Relaxed point defects in Tm2CO2N2 (P-3m1)

Each is one defect in a periodic cell, named by the atoms that it adds and removes. Nearby atoms may have rearranged, and its site needn't be the most stable one. Unless it was free, the lattice is the bulk crystal's, which may come from another functional.

Tm in place of one N atom (C9N17O18Tm19, charge -1, atomic moments summing to 0.7 μB), loosely relaxed in r2SCAN:
63
Lattice="5.443 -3.1425 -8.0835 0 6.285 -8.0835 5.443 3.1425 8.0835" pbc="T T T"
O 5.448 1.21 -13.163
O 3.604 4.18 -12.964
O 7.286 4.183 -12.96
Tm 5.439 1.051 -10.686
Tm 3.588 4.13 -10.66
Tm 7.299 4.127 -10.659
N 5.441 3.104 -9.329
C 5.443 3.114 -8.101
C 7.236 6.259 -8.051
C 3.648 6.259 -8.05
C 5.434 -2.219 -7.781
N 1.74 3.365 -7.017
N 9.159 3.371 -7.018
N 3.528 0.032 -6.853
N 7.362 0.029 -6.854
N 5.445 3.126 -6.873
N 3.667 6.272 -6.818
N 7.223 6.272 -6.819
Tm 5.44 -1.067 -5.51
Tm 3.608 2.064 -5.517
Tm 7.278 2.07 -5.515
Tm 1.994 5.218 -5.361
Tm 5.442 5.198 -5.426
Tm 8.897 5.212 -5.364
O 5.448 1.011 -4.927
O 1.776 1.069 -4.893
O 9.107 1.065 -4.893
O 3.686 4.112 -4.828
O 7.202 4.116 -4.83
O 5.448 7.259 -4.817
O 5.444 -1.098 -3.209
O 3.615 2.006 -3.224
O 7.263 2.004 -3.224
O 5.442 5.13 -3.173
O 1.793 5.156 -3.241
O 9.089 5.161 -3.245
Tm 5.438 0.978 -2.65
Tm 1.795 1.054 -2.623
Tm 9.088 1.058 -2.622
Tm 3.615 4.134 -2.533
Tm 7.274 4.132 -2.536
Tm 5.442 7.118 -2.406
N 3.386 6.007 -1.306
N 7.497 6.008 -1.311
N 3.629 -0.034 -1.193
N 7.249 -0.033 -1.194
N 5.439 3.033 -1.195
N 1.788 3.077 -1.222
N 9.087 3.081 -1.222
C 3.897 6.597 -0.271
C 6.99 6.59 -0.269
C 1.852 3.126 0.004
C 5.442 3.069 0.032
C 9.03 3.132 0.005
Tm 5.45 7.937 0.61
N 5.445 3.106 1.262
Tm 5.438 5.277 2.543
Tm 3.683 2.088 2.69
Tm 7.207 2.092 2.688
O 5.442 5.304 4.803
O 3.692 2.109 4.959
O 7.192 2.104 4.955
N 5.433 3.525 7.268

C in place of one O atom (C10N18O17Tm18, charge +2), loosely relaxed in r2SCAN:
63
Lattice="5.443 -3.1425 -8.0835 0 6.285 -8.0835 5.443 3.1425 8.0835" pbc="T T T"
N 5.435 3.1 -14.961
O 5.446 1.043 -12.973
O 3.682 4.217 -12.923
O 7.118 4.287 -12.857
Tm 5.447 1.001 -10.755
Tm 3.331 4.021 -10.773
Tm 7.344 4.244 -10.642
C 5.142 5.058 -9.96
N 5.425 3.783 -9.247
C 3.626 0.027 -8.111
C 9.049 3.154 -8.082
C 0.023 6.271 -8.109
C 5.398 3.457 -8.03
C 3.891 6.087 -8.025
N 3.588 0.009 -6.88
N 7.248 -0.009 -6.886
N 5.382 3.036 -6.894
N 9.046 3.135 -6.856
N 3.513 6.286 -6.891
N 1.835 3.152 -6.838
N 7.233 6.271 -6.792
Tm 5.404 -1.075 -5.721
Tm 9.052 5.212 -5.488
Tm 3.632 2.055 -5.407
Tm 7.262 2.051 -5.44
Tm 5.452 5.236 -5.396
Tm 1.78 5.259 -5.412
O 1.813 1.052 -4.891
O 9.083 1.052 -4.893
O 3.608 4.179 -4.853
O 7.231 4.155 -4.875
O 5.399 7.323 -4.876
O 5.459 0.867 -4.77
O 7.288 2.089 -3.223
O 9.063 5.149 -3.236
O 5.431 5.234 -3.199
O 1.789 5.285 -3.155
O 3.654 2.043 -3.15
Tm 1.772 1.069 -2.677
Tm 5.537 1.101 -2.557
Tm 9.118 1.072 -2.622
Tm 3.62 4.18 -2.606
Tm 7.231 4.153 -2.61
Tm 5.399 7.334 -2.606
N 1.806 3.137 -1.259
N 9.116 3.184 -1.252
N 4.186 -0.34 -1.157
N 5.454 3.111 -1.232
N 7.174 6.237 -1.211
N 3.608 6.309 -1.231
N 7.515 0.166 -1.144
C 1.81 3.138 -0.033
C 5.443 3.114 0
C 7.231 6.269 0.022
C 7.38 0.079 0.068
N 5.427 3.119 1.227
Tm 3.593 2.123 2.637
Tm 7.227 2.093 2.603
Tm 5.446 5.236 2.566
O 5.464 5.252 4.814
O 3.639 2.125 4.855
O 7.174 2.133 4.852
N 5.498 3.166 6.833

C in place of one O atom (C10N18O17Tm18, charge +4), loosely relaxed in r2SCAN:
63
Lattice="5.443 -3.1425 -8.0835 0 6.285 -8.0835 5.443 3.1425 8.0835" pbc="T T T"
N 5.445 3.01 -15.011
O 5.445 1.036 -12.923
Tm 5.446 1.071 -10.736
Tm 3.594 4.167 -10.501
Tm 7.303 4.162 -10.501
N 5.445 3.183 -9.225
C 5.445 3.017 -8.002
C 1.813 3.137 -8.045
C 9.079 3.139 -8.043
N 3.515 0.065 -6.93
N 7.376 0.065 -6.927
N 5.446 2.86 -6.779
N 1.824 3.144 -6.813
N 9.07 3.145 -6.81
N 3.389 6.426 -6.782
N 7.503 6.424 -6.781
Tm 5.446 -1.046 -6.403
Tm 3.576 2.085 -5.464
Tm 7.319 2.087 -5.459
Tm 1.782 5.189 -5.462
Tm 5.445 5.234 -5.457
Tm 9.111 5.193 -5.457
O 3.626 4.181 -4.906
O 7.275 4.185 -4.904
O 5.454 7.342 -4.91
O 1.814 1.057 -4.836
O 9.089 1.058 -4.839
O 4.274 -1.726 -4.601
O 6.612 -1.724 -4.597
O 5.444 0.305 -4.598
C 5.444 -1.047 -4.003
O 3.723 2.069 -3.255
O 7.165 2.068 -3.255
O 5.448 5.238 -3.262
O 1.841 5.325 -3.259
O 9.049 5.33 -3.255
Tm 9.053 1.036 -2.655
Tm 5.441 7.312 -2.653
Tm 1.837 1.032 -2.65
Tm 3.652 4.202 -2.65
Tm 7.241 4.197 -2.649
Tm 5.444 1.094 -2.415
N 1.858 3.163 -1.301
N 9.035 3.162 -1.304
N 5.447 3.15 -1.192
N 3.64 6.278 -1.19
N 7.251 6.277 -1.192
N 3.669 -0.022 -1.144
N 7.223 -0.022 -1.143
C 1.926 3.203 -0.085
C 8.966 3.203 -0.087
C 5.445 9.303 -0.086
C 5.447 3.145 0.039
C 3.524 0.062 0.078
C 7.367 0.061 0.079
N 5.448 3.134 1.271
Tm 3.657 2.148 2.625
Tm 7.242 2.15 2.624
Tm 5.452 5.235 2.619
O 3.563 2.032 4.824
O 7.327 2.028 4.826
O 5.447 5.236 4.901
N 5.445 3.096 6.782

C in place of one O atom (C10N18O17Tm18, charge -2), loosely relaxed in r2SCAN:
63
Lattice="5.443 -3.1425 -8.0835 0 6.285 -8.0835 5.443 3.1425 8.0835" pbc="T T T"
N 5.444 3.068 -14.92
O 3.554 4.144 -12.999
O 7.339 4.143 -12.996
O 5.447 1.03 -12.927
Tm 5.437 1.06 -10.682
Tm 3.647 4.203 -10.702
Tm 7.244 4.195 -10.698
N 5.439 2.975 -9.247
C 5.442 3.079 -8.03
N 3.569 0.035 -6.834
N 7.32 0.036 -6.835
N 1.812 3.14 -6.825
N 9.075 3.139 -6.823
N 5.444 3.195 -6.804
N 3.675 6.257 -6.803
N 7.211 6.255 -6.804
Tm 5.444 -1.052 -5.352
Tm 3.629 2.099 -5.436
Tm 7.26 2.102 -5.437
Tm 1.82 5.229 -5.435
Tm 5.441 5.234 -5.45
Tm 9.07 5.228 -5.433
O 5.446 1.136 -4.92
O 9.076 1.049 -4.848
O 1.807 1.054 -4.849
O 3.634 4.186 -4.847
O 7.253 4.187 -4.849
O 5.446 7.326 -4.849
C 5.445 -1.049 -3.177
O 3.599 2.121 -3.204
O 7.279 2.118 -3.205
O 1.815 5.203 -3.201
O 5.445 5.241 -3.208
O 9.059 5.21 -3.2
Tm 1.822 1.04 -2.602
Tm 5.44 1.03 -2.619
Tm 9.068 1.051 -2.603
Tm 3.632 4.195 -2.611
Tm 7.258 4.187 -2.61
Tm 5.439 7.331 -2.615
N 3.485 0.083 -1.163
N 7.397 0.085 -1.165
N 1.812 3.142 -1.207
N 9.071 3.143 -1.207
N 5.445 3.211 -1.194
N 7.199 6.249 -1.196
N 3.688 6.251 -1.194
C 1.843 3.16 0.022
C 5.444 3.177 0.031
C 9.043 3.159 0.023
C 3.661 6.266 0.031
C 7.227 6.266 0.029
C 5.443 9.392 0.021
C 3.575 0.03 0.054
C 7.309 0.031 0.053
N 5.443 3.143 1.261
Tm 3.636 2.091 2.65
Tm 7.253 2.093 2.652
Tm 5.438 5.234 2.665
O 3.659 2.11 4.885
O 7.221 2.103 4.885
O 5.447 5.244 4.9
N 5.442 3.142 6.875

C in place of one O atom (C10N18O17Tm18, charge +3, atomic moments summing to 0.7 μB), loosely relaxed in r2SCAN:
63
Lattice="5.443 -3.1425 -8.0835 0 6.285 -8.0835 5.443 3.1425 8.0835" pbc="T T T"
N 5.453 3.086 -14.972
O 5.432 1.03 -12.973
O 3.693 4.226 -12.944
O 7.099 4.291 -12.857
Tm 5.431 0.976 -10.762
Tm 3.369 4.042 -10.821
Tm 7.385 4.206 -10.663
C 5.164 5.074 -9.807
N 5.469 3.833 -9.182
C 1.824 3.147 -8.075
C 9.043 3.148 -8.089
C 5.397 3.469 -7.967
C 3.897 6.082 -7.963
N 3.586 0.032 -6.889
N 7.265 0.002 -6.896
N 5.378 3.014 -6.862
N 9.031 3.132 -6.862
N 3.488 6.294 -6.86
N 1.838 3.155 -6.85
N 7.239 6.271 -6.84
Tm 5.41 -1.067 -5.787
Tm 9.063 5.208 -5.515
Tm 3.609 2.041 -5.406
Tm 7.272 2.05 -5.436
Tm 1.761 5.247 -5.404
Tm 5.454 5.244 -5.356
O 9.07 1.047 -4.876
O 1.793 1.051 -4.888
O 3.61 4.175 -4.855
O 7.235 4.168 -4.884
O 5.411 7.324 -4.886
O 5.45 0.859 -4.771
O 3.638 2.045 -3.15
O 7.283 2.101 -3.224
O 5.445 5.237 -3.182
O 9.065 5.176 -3.24
O 1.776 5.27 -3.152
Tm 1.744 1.069 -2.677
Tm 5.525 1.148 -2.578
Tm 9.1 1.062 -2.611
Tm 3.622 4.188 -2.592
Tm 7.245 4.158 -2.594
Tm 5.414 7.336 -2.597
N 1.788 3.127 -1.27
N 9.109 3.176 -1.261
N 7.414 0.092 -1.208
N 5.448 3.118 -1.238
N 3.613 6.302 -1.238
N 7.248 6.279 -1.228
N 4.25 -0.324 -1.093
C 7.335 0.044 0.018
C 1.811 3.138 -0.043
C 5.433 3.113 -0.006
C 9.064 3.178 -0.036
C 5.47 9.402 -0.036
N 5.415 3.11 1.221
Tm 5.43 5.231 2.548
Tm 3.597 2.131 2.645
Tm 7.227 2.103 2.575
O 7.204 2.121 4.849
O 5.448 5.241 4.811
O 3.647 2.112 4.859
N 5.487 3.159 6.822

C in place of one O atom (C10N18O17Tm18, charge +1, atomic moments summing to 0.7 μB), loosely relaxed in r2SCAN:
63
Lattice="5.443 -3.1425 -8.0835 0 6.285 -8.0835 5.443 3.1425 8.0835" pbc="T T T"
N 5.415 3.112 -14.995
O 5.447 1.038 -12.976
O 3.726 4.244 -12.864
O 7.107 4.264 -12.883
Tm 5.432 0.988 -10.767
Tm 3.392 4.053 -10.711
Tm 7.345 4.194 -10.641
C 5.222 5.11 -9.839
N 5.518 3.955 -9.134
C 9.055 3.175 -8.094
C 4.999 4.071 -7.835
C 4.212 5.44 -7.834
N 3.589 -0.017 -6.913
N 7.229 -0.019 -6.924
N 1.806 3.136 -6.855
N 9.05 3.16 -6.869
N 5.24 3.257 -6.83
N 3.631 6.059 -6.829
N 7.378 6.353 -6.826
Tm 5.413 -1.067 -5.74
Tm 3.652 2.095 -5.454
Tm 7.196 2.094 -5.529
Tm 9.075 5.233 -5.479
Tm 1.826 5.257 -5.454
Tm 5.372 5.195 -5.402
O 9.028 1.021 -4.963
O 1.81 1.054 -4.893
O 7.262 4.188 -4.885
O 5.447 7.334 -4.885
O 5.434 0.876 -4.801
O 3.532 4.134 -4.713
O 7.251 2.099 -3.275
O 5.416 5.223 -3.187
O 9.071 5.197 -3.201
O 3.638 2.024 -3.132
O 1.757 5.281 -3.131
Tm 9.065 1.04 -2.703
Tm 1.759 1.067 -2.685
Tm 5.49 1.121 -2.558
Tm 3.598 4.17 -2.567
Tm 7.231 4.153 -2.638
Tm 5.399 7.329 -2.638
N 1.753 3.107 -1.294
N 9.087 3.15 -1.286
N 7.488 0.135 -1.198
N 5.473 3.12 -1.243
N 7.196 6.248 -1.229
N 3.626 6.321 -1.242
N 4.372 -0.338 -1.05
C 1.77 3.115 -0.068
C 9.056 3.138 -0.06
C 7.434 0.101 0.029
C 5.464 3.111 -0.011
C 7.229 6.268 0.005
N 5.45 3.115 1.214
Tm 3.599 2.04 2.554
Tm 7.257 2.1 2.604
Tm 5.419 5.222 2.558
O 3.628 2.085 4.809
O 5.428 5.229 4.791
O 7.223 2.115 4.884
N 5.455 3.154 6.798
C 5.434 3.129 8.024

C in place of one O atom (C10N18O17Tm18, charge +5, atomic moments summing to 0.7 μB), loosely relaxed in r2SCAN:
63
Lattice="5.443 -3.1425 -8.0835 0 6.285 -8.0835 5.443 3.1425 8.0835" pbc="T T T"
N 5.458 3.014 -15.001
O 5.447 1.03 -12.92
Tm 5.45 1.083 -10.741
Tm 3.505 4.118 -10.403
Tm 7.378 4.116 -10.42
N 5.447 3.21 -9.239
C 5.451 3.023 -8.016
N 3.524 0.061 -6.941
N 7.379 0.052 -6.919
N 5.455 2.841 -6.798
N 1.825 3.124 -6.802
N 9.088 3.137 -6.809
N 3.378 6.434 -6.78
N 7.525 6.428 -6.799
Tm 5.449 -1.048 -6.522
Tm 7.338 2.093 -5.47
Tm 1.793 5.152 -5.471
Tm 5.458 5.229 -5.465
Tm 9.115 5.171 -5.469
Tm 3.585 2.076 -5.447
O 3.629 4.168 -4.924
O 7.288 4.176 -4.924
O 5.461 7.342 -4.927
O 1.823 1.046 -4.822
O 9.086 1.051 -4.834
O 4.233 -1.681 -4.605
O 5.384 0.313 -4.601
O 6.525 -1.674 -4.52
C 5.369 -1.007 -4.179
O 7.156 2.058 -3.263
O 5.447 5.238 -3.273
O 1.856 5.337 -3.27
O 9.048 5.343 -3.265
O 3.723 2.073 -3.231
Tm 9.052 1.029 -2.658
Tm 3.654 4.204 -2.665
Tm 7.242 4.194 -2.672
Tm 5.446 7.311 -2.669
Tm 1.839 1.028 -2.641
Tm 5.444 1.197 -2.324
N 1.858 3.177 -1.295
N 9.031 3.166 -1.316
N 7.203 -0.034 -1.157
N 5.456 3.192 -1.18
N 7.22 6.249 -1.179
N 3.674 6.262 -1.186
N 3.689 -0.031 -1.138
C 1.934 3.207 -0.08
C 8.963 3.206 -0.101
C 5.446 9.294 -0.079
C 3.663 6.268 0.047
C 3.531 0.06 0.084
C 7.367 0.056 0.067
C 5.462 3.173 0.053
C 7.24 6.255 0.054
N 5.466 3.144 1.281
Tm 7.247 2.15 2.642
Tm 3.695 2.162 2.609
Tm 5.454 5.228 2.648
O 3.558 2.011 4.812
O 7.33 2.022 4.851
O 5.453 5.237 4.921
N 5.433 3.089 6.79

C in place of one O atom (C10N18O17Tm18, charge -1, atomic moments summing to 0.8 μB), loosely relaxed in r2SCAN:
63
Lattice="5.443 -3.1425 -8.0835 0 6.285 -8.0835 5.443 3.1425 8.0835" pbc="T T T"
C 5.441 3.139 -16.135
N 5.443 3.13 -14.906
O 3.577 4.157 -12.969
O 7.317 4.157 -12.968
O 5.447 1.039 -12.928
Tm 5.438 1.061 -10.68
Tm 3.584 4.165 -10.703
Tm 7.301 4.162 -10.704
N 5.443 3.071 -9.271
C 3.626 0 -8.052
C 7.259 0.002 -8.052
C 5.444 3.116 -8.045
C 3.602 6.299 -8.042
C 7.283 6.298 -8.044
N 3.621 0.002 -6.823
N 7.268 0.003 -6.823
N 1.811 3.139 -6.826
N 9.077 3.139 -6.826
N 5.444 3.165 -6.816
N 3.657 6.267 -6.813
N 7.235 6.269 -6.815
Tm 5.446 -1.054 -5.379
Tm 3.628 2.095 -5.442
Tm 7.262 2.1 -5.439
Tm 1.819 5.231 -5.442
Tm 5.443 5.235 -5.448
Tm 9.069 5.227 -5.441
O 5.446 1.102 -4.881
O 3.634 4.187 -4.852
O 7.255 4.189 -4.853
O 5.447 7.323 -4.851
O 9.076 1.048 -4.845
O 1.811 1.052 -4.846
C 5.442 -1.047 -3.169
O 3.606 2.123 -3.2
O 7.273 2.122 -3.198
O 1.826 5.205 -3.201
O 5.443 5.239 -3.209
O 9.054 5.21 -3.201
Tm 1.82 1.04 -2.597
Tm 9.065 1.044 -2.599
Tm 5.44 1.097 -2.615
Tm 3.636 4.195 -2.6
Tm 7.253 4.192 -2.6
Tm 5.442 7.328 -2.603
N 3.552 0.044 -1.182
N 7.327 0.04 -1.185
N 1.81 3.144 -1.198
N 9.072 3.143 -1.198
N 5.444 3.199 -1.199
N 3.677 6.258 -1.199
N 7.208 6.256 -1.198
C 5.444 3.173 0.028
C 3.656 6.269 0.028
C 7.231 6.269 0.029
N 5.443 3.146 1.257
Tm 3.642 2.095 2.644
Tm 7.249 2.096 2.644
Tm 5.439 5.233 2.654
O 3.659 2.099 4.885
O 7.223 2.096 4.884
O 5.442 5.243 4.898
N 5.439 3.144 6.886

C in place of one N atom (C10N17O18Tm18, charge -1), relaxed in r2SCAN:
63
Lattice="5.443 -3.1425 -8.0835 0 6.285 -8.0835 5.443 3.1425 8.0835" pbc="T T T"
C 5.443 3.141 -14.967
O 5.444 1.026 -12.938
O 3.614 4.201 -12.939
O 7.278 4.198 -12.939
Tm 5.442 1.05 -10.713
Tm 3.629 4.187 -10.713
Tm 7.253 4.189 -10.713
N 5.441 3.143 -9.307
C 3.618 0.015 -8.077
C 1.822 3.125 -8.078
C 5.442 3.142 -8.078
C 9.063 3.125 -8.077
C 3.647 6.286 -8.078
C 7.239 6.286 -8.078
N 3.605 0.024 -6.849
N 7.283 0.025 -6.849
N 1.825 3.106 -6.85
N 5.444 3.141 -6.849
N 9.062 3.106 -6.849
N 3.665 6.293 -6.849
N 7.224 6.292 -6.849
Tm 5.446 -1.092 -5.507
Tm 1.776 5.257 -5.506
Tm 9.111 5.26 -5.506
Tm 3.627 2.095 -5.443
Tm 7.26 2.091 -5.443
Tm 5.446 5.239 -5.445
O 1.81 1.04 -4.852
O 5.443 1.043 -4.874
O 9.083 1.043 -4.851
O 3.63 4.193 -4.873
O 7.262 4.189 -4.874
O 5.445 7.339 -4.851
O 5.439 -1.057 -3.216
O 3.629 2.095 -3.202
O 7.256 2.097 -3.202
O 1.804 5.242 -3.215
O 5.44 5.236 -3.204
O 9.078 5.241 -3.215
Tm 1.785 1.032 -2.589
Tm 5.444 1.039 -2.637
Tm 9.099 1.03 -2.589
Tm 3.621 4.192 -2.636
Tm 7.263 4.195 -2.638
Tm 5.443 7.364 -2.589
N 3.635 -0.005 -1.223
N 7.248 -0.005 -1.224
N 5.442 3.143 -1.229
N 1.812 3.152 -1.223
N 9.071 3.152 -1.223
N 3.619 6.281 -1.223
N 7.264 6.281 -1.224
C 5.443 3.142 0
C 1.825 3.158 0.006
N 5.444 3.141 1.229
Tm 3.633 2.097 2.637
Tm 7.255 2.094 2.636
Tm 5.446 5.234 2.636
O 3.613 2.086 4.87
O 7.27 2.088 4.869
O 5.44 5.254 4.868
N 5.44 3.143 6.736
C 5.442 3.142 8.005
